Computed properties of Hf3Zr3P2As2 (Cm)

Hf3Zr3P2As2 was derived from Hf3PN (Cmcm; itself a constructed crystal) by replacing N by As, then replacing 50% of the Hf by Zr in an ordered pattern.

The geometry is from r2SCAN (our DFT code, 500 eV cutoff) under symmetry constraints. Values from the hybrid HSE06 (our DFT code) and PBEsol (our DFT code) follow a separate relaxation.

Computing times, on virtual CPUs of a shared AMD EPYC server
Method | k-points | One run
r2SCAN (our DFT code) | 9×9×4 | 4.5 min on 1 CPU
r2SCAN (VASP) | 9×9×4 | not given
PBEsol (our DFT code) | 9×9×4 | 2.8 min on 1 CPU
r2SCAN+D3(BJ)+SOC (our DFT code) | 9×9×4 | 4.7 min on 6 CPUs
MS0 (VASP) | 9×9×4 | not given
HISS (our DFT code) | 9×9×4 | 2.5 min on 12 CPUs
HSE06 (our DFT code) | 9×9×4 | 2.7 min on 12 CPUs
One run is the wall time to compute the 10-atom cell from scratch, at fixed geometry with those k-points, plus any analysis of its bands, orbitals and charges, which differs between methods.

The formation energy's elemental references include orthorhombic P. HSE06 tends to make a metal's bands too wide and its moments too large, so a GGA is often nearer to measurement. The density of states is a broadened average over interpolated bands, and can be 20% or more from the value at the Fermi level itself.

{"space_group": "Cm (No. 8)", "abc_angstrom": [12.212, 3.59, 9.047], "angles": [90, 90.03, 90], "sites": [["As", "2a", 0.9978, 0, 0.9963], ["As", "2a", 0.0019, 0, 0.5009], ["P", "2a", 0.7408, 0, 0.752], ["P", "2a", 0.2578, 0, 0.2528], ["Hf", "2a", 0.0903, 0, 0.7501], ["Zr", "2a", 0.9125, 0, 0.25], ["Hf", "2a", 0.3457, 0, 0.9303], ["Zr", "2a", 0.6517, 0, 0.0675], ["Hf", "2a", 0.6538, 0, 0.4316], ["Zr", "2a", 0.3478, 0, 0.5686]]}

Formation energy (eV/atom): r2SCAN gives −1.013, HSE06 gives −1.029, PBEsol gives −0.955
Volume per atom (Å³): r2SCAN gives 19.83, HSE06 gives 19.68, PBEsol gives 19.30
Density of states within 0.4 eV of E_F (states/eV per atom): r2SCAN gives 0.51, HSE06 gives 0.37, PBEsol gives 0.59

It has no band gap in r2SCAN, and the states at the Fermi level are mainly Zr d and Hf d. It has none in HISS or HSE06 either.

At 0 K, the machine-learned potential PET-OMat-S finds no imaginary vibration in a supercell of 80 atoms.